Relaxed structures: Fm-3m TiN(100) on P42/nmc Zn3P2(001)

13 cells of TiN(100) on 2 of Zn3P2(001), with [05-1] along [110]; the film is strained by +4.8% and +4.8% in the plane and −1.8% along its normal. The learned potential PET-MAD placed the film on the substrate, for up to three pairs of terminations. DFT then relaxed up to 6 Å on each side of the interface, with the rest of the substrate held and the rest of the film rigid, and the same atoms of each slab alone.

The interface (78 N, 64 P, 78 Ti and 96 Zn atoms), relaxed in r2SCAN+rVV10:
316
Lattice="7.9961 7.9961 0 -7.9961 7.9961 0 0 0 50.4" pbc="T T F"
Zn -4.041 5.951 6.945
Zn 3.955 5.951 6.945
Zn -4.041 10.052 6.939
Zn 3.955 10.052 6.939
P -3.977 8.003 7.583
P 4.019 8.003 7.583
P 3.979 4.002 7.854
P 3.979 11.998 7.854
Zn -5.61 8.006 9.278
Zn -2.364 7.995 9.288
Zn 2.386 8.006 9.278
Zn 5.632 7.995 9.288
Zn -2.375 3.991 9.57
Zn 2.355 3.998 9.584
Zn -2.375 11.987 9.57
Zn 2.355 11.994 9.584
P -6.029 6.073 10.455
P -1.947 6.056 10.453
P 1.967 6.073 10.455
P 6.049 6.056 10.453
P -6.042 9.927 10.464
P -1.954 9.928 10.463
P 1.954 9.927 10.464
P 6.042 9.928 10.463
Zn -0.001 2.267 11.732
Zn 0.009 5.717 11.717
Zn -3.989 5.79 11.692
Zn 4.007 5.79 11.692
Zn -3.999 10.196 11.699
Zn 3.997 10.196 11.699
Zn -0.001 10.263 11.732
Zn 0.009 13.713 11.717
Zn -6.023 7.982 12.169
Zn -1.973 7.983 12.168
Zn 1.973 7.982 12.169
Zn 6.023 7.983 12.168
P -3.998 7.996 13.236
P 3.998 7.996 13.236
P 0 0 13.327
P -3.998 3.998 13.251
P 0 3.998 13.342
P 3.998 3.998 13.251
P 0 7.996 13.327
P 0 11.994 13.342
Zn -2.025 3.998 14.46
Zn 2.025 3.998 14.46
Zn -2.025 11.994 14.46
Zn 2.025 11.994 14.46
Zn -3.998 6.257 14.808
Zn 3.998 6.257 14.808
Zn -3.998 9.735 14.808
Zn 3.998 9.735 14.808
Zn 0 1.738 14.909
Zn 0 6.259 14.909
Zn 0 9.734 14.909
Zn 0 14.255 14.909
P -2.03 2.03 16.116
P 2.03 2.03 16.116
P -5.967 5.967 16.116
P -2.03 5.967 16.116
P 2.03 5.967 16.116
P 5.967 5.967 16.116
P -2.03 10.026 16.116
P 2.03 10.026 16.116
Zn -6.259 7.996 17.322
Zn -1.738 7.996 17.322
Zn 1.738 7.996 17.322
Zn 6.259 7.996 17.322
Zn -1.739 3.998 17.423
Zn 1.739 3.998 17.423
Zn -1.739 11.994 17.423
Zn 1.739 11.994 17.423
Zn -3.998 5.971 17.772
Zn 3.998 5.971 17.772
Zn -3.998 10.021 17.772
Zn 3.998 10.021 17.772
P 0 0 18.904
P -3.998 7.996 18.89
P 0 7.996 18.904
P 3.998 7.996 18.89
P -3.998 3.998 18.98
P 0 3.998 18.995
P 3.998 3.998 18.98
P 0 11.994 18.995
Zn 0 1.973 20.113
Zn 0 6.023 20.113
Zn 0 9.969 20.113
Zn 0 14.019 20.113
Zn -5.737 7.996 20.461
Zn -2.259 7.996 20.461
Zn 2.259 7.996 20.461
Zn 5.737 7.996 20.461
Zn -2.261 3.998 20.562
Zn 2.261 3.998 20.562
Zn -2.261 11.994 20.562
Zn 2.261 11.994 20.562
P -1.969 1.969 21.769
P 1.969 1.969 21.769
P -6.028 6.027 21.769
P -1.969 6.028 21.769
P 1.969 6.027 21.769
P 6.028 6.028 21.769
P -1.969 9.965 21.769
P 1.969 9.965 21.769
Zn -3.998 5.736 22.975
Zn 3.998 5.736 22.975
Zn -3.998 10.257 22.975
Zn 3.998 10.257 22.975
Zn 0 2.259 23.076
Zn 0 5.737 23.076
Zn 0 10.255 23.076
Zn 0 13.733 23.076
Zn -6.023 7.996 23.425
Zn -1.973 7.996 23.425
Zn 1.973 7.996 23.425
Zn 6.023 7.996 23.425
P -3.989 4.002 24.526
P 3.985 3.995 24.524
P -3.998 7.996 24.543
P 3.998 7.996 24.543
P -0.002 3.999 24.615
P -7.992 7.993 24.643
P -0.003 8.004 24.642
P 0.001 11.994 24.604
Zn -2.022 4.013 25.718
Zn 2.017 3.975 25.715
Zn -2.031 11.977 25.69
Zn 2.03 12.005 25.697
Zn 3.954 6.263 26.134
Zn 4.034 9.726 26.149
Zn 0.002 1.777 26.225
Zn -0.008 6.224 26.222
Zn -3.991 6.287 26.19
Zn -4.012 9.701 26.187
Zn -0.006 9.809 26.207
Zn 0.003 14.178 26.201
P 5.912 5.941 27.348
P -2.032 2.046 27.443
P 2.031 5.969 27.431
P -2.065 10.081 27.422
P 2.073 10.064 27.369
P 2.053 13.905 27.43
P 2.037 2.055 27.458
P -2.039 5.952 27.459
Zn -6.454 7.966 28.325
Zn -1.546 8.034 28.336
Zn 1.59 8.046 28.326
Zn 6.398 7.952 28.314
Zn -1.546 3.987 28.595
Zn 1.558 4.032 28.584
Zn 1.625 11.943 28.609
Zn -1.659 12.054 28.582
P 0.059 8.161 30.078
P -0.064 15.838 30.065
P -0.038 11.998 30.233
P 0.019 4.027 30.349
Zn 0.306 1.821 30.988
Zn -0.375 6.216 31.04
Zn -0.643 10.028 31.117
Zn 0.613 13.959 31.098
N -3.745 6.439 33.04
N -0.645 6.938 33.04
N -4.366 9.494 33.035
N -1.38 10.145 32.986
N 1.217 13.842 33
N 0.535 1.006 33.05
N -3.13 3.371 33.051
N 3.021 4.556 33.056
Ti 7.215 7.323 33.114
N 2.471 7.607 33.064
N 5.474 8.328 33.065
Ti 0.808 8.694 33.105
N 1.921 10.64 33.072
Ti -0.254 12.069 33.056
N -1.958 13.205 33.055
Ti -1.349 2.293 33.239
Ti 1.843 2.747 33.231
N -0.056 3.97 33.25
Ti -1.963 5.184 33.23
Ti 1.243 5.62 33.227
Ti 4.215 6.386 33.208
Ti -5.476 7.647 33.174
Ti -2.614 8.302 33.175
Ti 3.73 9.53 33.211
Ti -3.251 11.359 33.194
Ti 3.11 12.487 33.186
N 4.261 6.429 35.144
Ti -0.611 7.057 35.132
N -5.593 7.653 35.122
N -2.507 8.28 35.117
N 0.576 8.874 35.101
N 3.649 9.498 35.147
Ti -1.208 10.119 35.096
Ti 1.683 10.713 35.1
N -3.133 11.351 35.129
N -0.065 11.973 35.082
N 3.008 12.569 35.117
Ti -1.816 13.226 35.14
Ti 1.095 13.822 35.089
N -0.674 15.068 35.117
Ti 0.53 0.887 35.155
N -1.29 2.147 35.185
N 1.804 2.724 35.176
Ti -3.129 3.356 35.195
Ti -0.047 3.978 35.239
Ti 3.016 4.593 35.196
N -1.913 5.22 35.169
N 1.188 5.798 35.179
Ti -3.753 6.444 35.158
Ti 2.362 7.652 35.175
Ti 5.541 8.268 35.178
Ti -4.363 9.485 35.168
N 0.565 0.898 37.237
Ti -1.311 2.151 37.235
Ti 1.836 2.727 37.234
Ti -1.949 5.214 37.229
Ti 1.193 5.8 37.232
N -3.75 6.431 37.239
Ti 4.254 6.409 37.215
N -0.668 7.047 37.227
Ti -5.559 7.647 37.205
N 2.414 7.658 37.245
Ti -2.527 8.289 37.201
N 5.479 8.281 37.247
Ti 0.57 8.891 37.196
N -4.353 9.502 37.244
Ti 3.653 9.525 37.22
N -1.281 10.118 37.206
N 1.79 10.736 37.213
Ti -3.146 11.34 37.207
Ti -0.069 11.975 37.191
Ti 3.026 12.572 37.199
N -1.901 13.199 37.23
N 1.172 13.815 37.207
Ti -0.668 15.06 37.206
N -3.138 3.362 37.259
N -0.056 3.972 37.278
N 3.029 4.579 37.259
Ti 0.559 0.895 39.301
N -1.281 2.126 39.283
N 1.794 2.741 39.283
Ti -3.131 3.355 39.301
Ti -0.056 3.97 39.301
Ti 3.02 4.586 39.301
N -1.897 5.201 39.283
N 1.179 5.816 39.283
Ti -3.746 6.431 39.301
N 4.254 6.432 39.283
Ti -0.671 7.046 39.301
N -5.587 7.662 39.283
Ti 2.405 7.661 39.301
N -2.512 8.277 39.283
Ti 5.48 8.276 39.301
N 0.564 8.892 39.283
Ti -4.361 9.506 39.301
N 3.639 9.507 39.283
Ti -1.286 10.121 39.301
Ti 1.789 10.736 39.301
N -3.127 11.352 39.283
N -0.051 11.967 39.283
N 3.024 12.582 39.283
Ti -1.901 13.197 39.301
Ti 1.174 13.812 39.301
N -0.666 15.043 39.283
N 0.563 0.895 41.377
Ti -1.283 2.124 41.358
Ti 1.793 2.739 41.358
N -3.127 3.356 41.377
N -0.052 3.971 41.377
N 3.024 4.586 41.377
Ti -1.898 5.2 41.358
Ti 1.178 5.815 41.358
N -3.742 6.431 41.377
Ti 4.253 6.43 41.358
N -0.667 7.046 41.377
Ti -5.588 7.66 41.358
N 2.409 7.661 41.377
Ti -2.513 8.275 41.358
N 5.484 8.276 41.377
Ti 0.562 8.89 41.358
N -4.357 9.507 41.377
Ti 3.638 9.505 41.358
N -1.282 10.122 41.377
N 1.794 10.737 41.377
Ti -3.128 11.351 41.358
Ti -0.053 11.966 41.358
Ti 3.023 12.581 41.358
N -1.897 13.197 41.377
N 1.178 13.812 41.377
Ti -0.668 15.041 41.358
Ti 0.564 0.894 43.314
Ti -3.127 3.354 43.314
Ti -0.051 3.969 43.314
Ti 3.024 4.584 43.314
Ti -3.742 6.429 43.314
Ti -0.666 7.045 43.314
Ti 2.409 7.66 43.314
Ti 5.484 8.275 43.314
Ti -4.357 9.505 43.314
Ti -1.281 10.12 43.314
Ti 1.794 10.735 43.314
Ti -1.897 13.196 43.314
Ti 1.179 13.811 43.314
N -1.279 2.127 43.457
N 1.797 2.742 43.457
N -1.894 5.202 43.457
N 1.182 5.817 43.457
N 4.257 6.432 43.457
N -5.584 7.663 43.457
N -2.509 8.278 43.457
N 0.567 8.893 43.457
N 3.642 9.508 43.457
N -3.124 11.353 43.457
N -0.049 11.968 43.457
N 3.027 12.583 43.457
N -0.664 15.044 43.457

The strained slab of Fm-3m TiN(100) alone (78 N and 78 Ti atoms), relaxed in r2SCAN+rVV10:
156
Lattice="7.9961 7.9961 0 -7.9961 7.9961 0 0 0 24" pbc="T T F"
N 0.56 0.904 6.798
N -3.13 3.365 6.798
N -0.055 3.98 6.798
N 3.021 4.595 6.798
N -3.745 6.44 6.798
N -0.67 7.055 6.798
N 2.405 7.67 6.798
N 5.481 8.285 6.798
N -4.361 9.516 6.798
N -1.285 10.131 6.798
N 1.79 10.746 6.798
N -1.9 13.206 6.798
N 1.175 13.821 6.798
Ti -1.286 2.134 6.939
Ti 1.79 2.748 6.939
Ti -1.901 5.209 6.939
Ti 1.175 5.824 6.939
Ti 4.25 6.439 6.939
Ti -5.591 7.669 6.939
Ti -2.516 8.284 6.939
Ti 0.559 8.899 6.939
Ti 3.635 9.514 6.939
Ti -3.131 11.36 6.939
Ti -0.056 11.975 6.939
Ti 3.02 12.59 6.939
Ti -0.671 15.05 6.939
Ti 0.559 0.904 8.903
N -1.286 2.134 8.879
N 1.79 2.749 8.879
Ti -3.131 3.364 8.903
Ti -0.056 3.979 8.903
Ti 3.02 4.594 8.903
N -1.901 5.21 8.879
N 1.175 5.825 8.879
Ti -3.746 6.44 8.903
N 4.25 6.44 8.879
Ti -0.671 7.055 8.903
N -5.591 7.67 8.879
Ti 2.405 7.67 8.903
N -2.516 8.285 8.879
Ti 5.48 8.285 8.903
N 0.56 8.9 8.879
Ti -4.361 9.515 8.903
N 3.635 9.515 8.879
Ti -1.286 10.13 8.903
Ti 1.79 10.745 8.903
N -3.131 11.36 8.879
N -0.055 11.976 8.879
N 3.02 12.591 8.879
Ti -1.901 13.206 8.903
Ti 1.174 13.821 8.903
N -0.67 15.051 8.879
N 0.56 0.904 10.985
Ti -1.286 2.134 10.957
Ti 1.79 2.749 10.957
N -3.131 3.365 10.985
N -0.055 3.98 10.985
N 3.02 4.595 10.985
Ti -1.901 5.21 10.957
Ti 1.175 5.825 10.957
N -3.746 6.44 10.985
Ti 4.25 6.44 10.957
N -0.67 7.055 10.985
Ti -5.591 7.67 10.957
N 2.405 7.67 10.985
Ti -2.516 8.285 10.957
N 5.48 8.285 10.985
Ti 0.56 8.9 10.957
N -4.361 9.515 10.985
Ti 3.635 9.515 10.957
N -1.286 10.13 10.985
N 1.79 10.745 10.985
Ti -3.131 11.361 10.957
Ti -0.056 11.976 10.957
Ti 3.02 12.591 10.957
N -1.901 13.206 10.985
N 1.175 13.821 10.985
Ti -0.671 15.051 10.957
Ti 0.557 0.904 13.044
N -1.283 2.135 13.027
N 1.792 2.75 13.027
Ti -3.133 3.364 13.044
Ti -0.058 3.979 13.044
Ti 3.018 4.595 13.044
N -1.898 5.21 13.027
N 1.177 5.825 13.027
Ti -3.748 6.44 13.044
N 4.252 6.44 13.027
Ti -0.673 7.055 13.044
N -5.589 7.671 13.027
Ti 2.403 7.67 13.044
N -2.513 8.286 13.027
Ti 5.478 8.285 13.044
N 0.562 8.901 13.027
Ti -4.363 9.515 13.044
N 3.638 9.516 13.027
Ti -1.288 10.13 13.044
Ti 1.788 10.745 13.044
N -3.128 11.361 13.027
N -0.053 11.976 13.027
N 3.022 12.591 13.027
Ti -1.903 13.206 13.044
Ti 1.172 13.821 13.044
N -0.668 15.052 13.027
N 0.562 0.904 15.12
Ti -1.285 2.133 15.101
Ti 1.791 2.748 15.101
N -3.129 3.365 15.12
N -0.054 3.98 15.12
N 3.022 4.595 15.12
Ti -1.9 5.209 15.101
Ti 1.176 5.824 15.101
N -3.744 6.44 15.12
Ti 4.251 6.439 15.101
N -0.669 7.055 15.12
Ti -5.59 7.669 15.101
N 2.407 7.67 15.12
Ti -2.515 8.284 15.101
N 5.482 8.285 15.12
Ti 0.561 8.899 15.101
N -4.359 9.515 15.12
Ti 3.636 9.514 15.101
N -1.284 10.13 15.12
N 1.792 10.746 15.12
Ti -3.13 11.359 15.101
Ti -0.054 11.975 15.101
Ti 3.021 12.59 15.101
N -1.899 13.206 15.12
N 1.177 13.821 15.12
Ti -0.669 15.05 15.101
Ti 0.562 0.903 17.058
Ti -3.128 3.363 17.058
Ti -0.053 3.978 17.058
Ti 3.022 4.593 17.058
Ti -3.744 6.438 17.058
Ti -0.668 7.053 17.058
Ti 2.407 7.669 17.058
Ti 5.483 8.284 17.058
Ti -4.359 9.514 17.058
Ti -1.283 10.129 17.058
Ti 1.792 10.744 17.058
Ti -1.898 13.204 17.058
Ti 1.177 13.819 17.058
N -1.28 2.136 17.201
N 1.795 2.751 17.201
N -1.895 5.211 17.201
N 1.18 5.826 17.201
N 4.255 6.441 17.201
N -5.586 7.671 17.201
N -2.511 8.287 17.201
N 0.565 8.902 17.201
N 3.64 9.517 17.201
N -3.126 11.362 17.201
N -0.05 11.977 17.201
N 3.025 12.592 17.201
N -0.665 15.052 17.201

The interface (78 N, 64 P, 78 Ti and 96 Zn atoms), relaxed in r2SCAN+rVV10:
316
Lattice="7.9961 7.9961 0 -7.9961 7.9961 0 0 0 50.4" pbc="T T F"
P -0.003 0.004 7.496
P -0.003 8 7.496
P -0.004 4 7.631
P -0.004 11.997 7.631
Zn -0.031 1.978 8.625
Zn -0.016 6.024 8.626
Zn -0.031 9.975 8.625
Zn -0.016 14.02 8.626
Zn -6.375 8.001 9.27
Zn -1.633 7.998 9.277
Zn 1.621 8.001 9.27
Zn 6.363 7.998 9.277
Zn -1.581 3.999 9.479
Zn 1.565 3.997 9.474
Zn -1.58 11.995 9.479
Zn 1.565 11.993 9.474
P -5.984 6.046 10.518
P -2.017 6.045 10.529
P 2.012 6.046 10.518
P 5.979 6.045 10.529
P -5.982 9.948 10.524
P -2.018 9.949 10.53
P 2.014 9.948 10.524
P 5.978 9.949 10.53
Zn -4.005 5.737 11.746
Zn 3.991 5.737 11.746
Zn 0.001 2.228 11.825
Zn 0.004 5.765 11.823
Zn -4.004 10.247 11.755
Zn 0.001 10.224 11.825
Zn 3.992 10.247 11.755
Zn 0.004 13.761 11.823
Zn -6.021 7.991 12.191
Zn -1.974 7.989 12.193
Zn 1.975 7.991 12.191
Zn 6.022 7.989 12.193
P -3.998 3.998 13.308
P 3.998 3.998 13.308
P -3.998 7.996 13.293
P 3.998 7.996 13.293
P 0 0 13.384
P 0 3.998 13.399
P 0 7.996 13.384
P 0 11.994 13.399
Zn -2.025 3.998 14.516
Zn 2.025 3.998 14.516
Zn -2.025 11.994 14.516
Zn 2.025 11.994 14.516
Zn -3.998 6.257 14.865
Zn 3.998 6.257 14.865
Zn -3.998 9.735 14.865
Zn 3.998 9.735 14.865
Zn 0 1.738 14.966
Zn 0 6.259 14.966
Zn 0 9.734 14.966
Zn 0 14.255 14.966
P -2.03 2.03 16.172
P 2.03 2.03 16.172
P -5.967 5.967 16.172
P -2.03 5.967 16.172
P 2.03 5.967 16.172
P 5.967 5.967 16.172
P -2.03 10.026 16.172
P 2.03 10.026 16.172
Zn -6.259 7.996 17.379
Zn -1.738 7.996 17.379
Zn 1.738 7.996 17.379
Zn 6.259 7.996 17.379
Zn -1.739 3.998 17.48
Zn 1.739 3.998 17.48
Zn -1.739 11.994 17.48
Zn 1.739 11.994 17.48
Zn -3.998 5.971 17.828
Zn 3.998 5.971 17.828
Zn -3.998 10.021 17.828
Zn 3.998 10.021 17.828
P -3.998 7.996 18.946
P 3.998 7.996 18.946
P 0 0 18.961
P -3.998 3.998 19.037
P 3.998 3.998 19.037
P 0 7.996 18.961
P 0 3.998 19.052
P 0 11.994 19.052
Zn 0 1.973 20.169
Zn 0 6.023 20.169
Zn 0 9.969 20.169
Zn 0 14.019 20.169
Zn -5.737 7.996 20.518
Zn -2.259 7.996 20.518
Zn 2.259 7.996 20.518
Zn 5.737 7.996 20.518
Zn -2.261 3.998 20.619
Zn 2.261 3.998 20.619
Zn -2.261 11.994 20.619
Zn 2.261 11.994 20.619
P -1.969 1.969 21.826
P 1.969 1.969 21.826
P -6.028 6.027 21.826
P -1.969 6.028 21.826
P 1.969 6.027 21.826
P 6.028 6.028 21.826
P -1.969 9.965 21.826
P 1.969 9.965 21.826
Zn -3.998 5.736 23.032
Zn 3.998 5.736 23.032
Zn -3.998 10.257 23.032
Zn 3.998 10.257 23.032
Zn 0 2.259 23.133
Zn 0 5.737 23.133
Zn 0 10.255 23.133
Zn 0 13.733 23.133
Zn -6.023 7.996 23.482
Zn -1.973 7.996 23.482
Zn 1.973 7.996 23.482
Zn 6.023 7.996 23.482
P -3.998 7.996 24.599
P 3.998 7.996 24.599
P -3.997 11.986 24.611
P 3.945 11.985 24.606
P -0.005 0.041 24.701
P -0.043 4.056 24.662
P -0.004 7.974 24.659
P -0.012 11.934 24.662
Zn -2.066 3.971 25.777
Zn 1.993 3.972 25.754
Zn -1.991 12.035 25.814
Zn 1.957 12.026 25.841
Zn 0.011 1.956 26.12
Zn 3.991 9.783 26.135
Zn 4.028 6.217 26.172
Zn -3.989 6.282 26.203
Zn -3.966 9.789 26.169
Zn -0.003 6.268 26.256
Zn 0.008 9.619 26.297
Zn 0.021 14.903 26.763
P 1.995 13.861 27.345
P -1.992 2.15 27.449
P 1.999 2.113 27.413
P 1.984 6.001 27.447
P -1.931 13.824 27.42
P -1.966 6.059 27.503
P 2.007 9.931 27.508
P -1.957 10.052 27.571
Zn 2.664 7.894 28.494
Zn -2.671 7.983 28.485
Zn 2.314 4.077 28.619
Zn -2.455 4.154 28.641
Zn -0.838 12.004 28.689
Zn 6.729 8.213 28.929
Zn -6.776 8.359 28.94
Zn 1.594 11.865 28.944
Zn 4.004 10.046 28.992
Zn -3.727 10.221 29.176
Zn 4.673 5.854 29.261
Zn -4.792 6.052 29.295
P 4.578 8.03 30.034
P -4.63 8.204 30.032
P 3.788 12.012 30.251
P 3.854 4.068 30.444
N 1.069 2.015 32.5
Ti 2.156 3.788 32.512
N 0.504 4.998 32.498
N -6.278 6.777 32.538
Ti 4.539 7.572 32.498
N -0.112 8.074 32.525
Ti -4.781 8.588 32.511
Ti 4.225 10.673 32.549
N -0.731 11.14 32.517
Ti -2.366 12.368 32.518
N -1.278 14.133 32.495
N -2.482 4.398 32.621
Ti -4.441 5.524 32.571
N 3.478 5.874 32.603
N -3.094 7.41 32.596
Ti 7.914 8.051 32.587
N 2.873 8.731 32.573
N 6.067 9.407 32.556
N -3.699 10.274 32.618
N 2.264 11.757 32.633
Ti 0.542 12.978 32.622
Ti -0.759 3.142 32.661
Ti -1.337 6.194 32.683
Ti 1.649 6.909 32.672
Ti -1.877 9.235 32.68
Ti 1.107 9.955 32.672
N 2.354 3.763 34.524
N 7.891 8.07 34.544
N -2.57 12.387 34.522
Ti 1.205 1.864 34.569
N -0.718 3.149 34.592
Ti -2.627 4.377 34.65
Ti 0.545 4.976 34.629
N -4.418 5.605 34.584
Ti 3.617 5.623 34.558
N -1.332 6.215 34.614
Ti -6.219 6.838 34.593
N 1.715 6.862 34.605
N 4.798 7.49 34.568
N -5.018 8.657 34.579
Ti 3.02 8.725 34.643
N -1.932 9.288 34.611
Ti 5.986 9.296 34.588
N 1.113 9.933 34.608
Ti -3.84 10.527 34.562
N 4.196 10.548 34.578
Ti -0.753 11.179 34.628
Ti 2.406 11.768 34.645
N 0.503 12.999 34.58
Ti -1.41 14.282 34.559
Ti -3.243 7.437 34.652
Ti -0.107 8.075 34.652
Ti 7.883 8.073 36.64
N 1.125 1.925 36.668
Ti -0.688 3.147 36.678
Ti 2.334 3.787 36.658
N -2.559 4.382 36.704
N 0.508 4.992 36.698
Ti -4.436 5.622 36.682
N 3.578 5.622 36.667
Ti -1.3 6.223 36.676
N -6.264 6.847 36.684
Ti 1.699 6.843 36.672
Ti 4.819 7.444 36.682
N -3.178 7.456 36.708
N -0.107 8.075 36.708
Ti -5.04 8.704 36.685
N 2.961 8.693 36.704
Ti -1.918 9.3 36.676
N 6.044 9.301 36.68
Ti 1.088 9.928 36.674
N -3.795 10.528 36.67
Ti 4.219 10.527 36.684
N -0.727 11.154 36.698
N 2.342 11.767 36.704
Ti -2.547 12.37 36.657
Ti 0.471 12.996 36.676
N -1.341 14.222 36.666
N -0.721 3.154 38.735
N 2.354 3.769 38.735
N -4.412 5.614 38.735
N -1.336 6.229 38.735
N 1.739 6.844 38.735
N 4.815 7.459 38.735
N 7.89 8.074 38.735
N -5.027 8.69 38.735
N -1.951 9.305 38.735
N 1.124 9.92 38.735
N 4.2 10.535 38.735
N -2.567 12.38 38.735
N 0.509 12.995 38.735
Ti 1.119 1.923 38.752
Ti -2.571 4.383 38.752
Ti 0.504 4.998 38.752
Ti 3.58 5.613 38.752
Ti -6.261 6.844 38.752
Ti -3.186 7.459 38.752
Ti -0.111 8.074 38.752
Ti 2.965 8.689 38.752
Ti 6.04 9.304 38.752
Ti -3.801 10.534 38.752
Ti -0.726 11.149 38.752
Ti 2.35 11.764 38.752
Ti -1.341 14.225 38.752
N 1.124 1.923 40.828
Ti -0.723 3.152 40.809
Ti 2.353 3.767 40.809
N -2.567 4.383 40.828
N 0.508 4.998 40.828
Ti -4.413 5.612 40.809
N 3.584 5.614 40.828
Ti -1.338 6.228 40.809
N -6.258 6.844 40.828
Ti 1.738 6.843 40.809
N -3.182 7.459 40.828
Ti 4.813 7.458 40.809
N -0.107 8.074 40.828
Ti 7.889 8.073 40.809
Ti -5.028 8.688 40.809
N 2.969 8.689 40.828
Ti -1.953 9.303 40.809
N 6.044 9.304 40.828
Ti 1.123 9.918 40.809
N -3.797 10.534 40.828
Ti 4.198 10.533 40.809
N -0.722 11.149 40.828
N 2.354 11.764 40.828
Ti -2.568 12.378 40.809
Ti 0.508 12.993 40.809
N -1.337 14.225 40.828
Ti 1.124 1.922 42.766
Ti -2.567 4.382 42.766
Ti 0.509 4.997 42.766
Ti 3.584 5.612 42.766
Ti -6.257 6.842 42.766
Ti -3.181 7.457 42.766
Ti -0.106 8.072 42.766
Ti 2.969 8.688 42.766
Ti 6.045 9.303 42.766
Ti -3.797 10.533 42.766
Ti -0.721 11.148 42.766
Ti 2.354 11.763 42.766
Ti -1.336 14.223 42.766
N -0.718 3.155 42.909
N 2.357 3.77 42.909
N -4.409 5.615 42.909
N -1.334 6.23 42.909
N 1.742 6.845 42.909
N 4.817 7.46 42.909
N 7.893 8.075 42.909
N -5.024 8.69 42.909
N -1.949 9.305 42.909
N 1.127 9.92 42.909
N 4.202 10.536 42.909
N -2.564 12.381 42.909
N 0.512 12.996 42.909
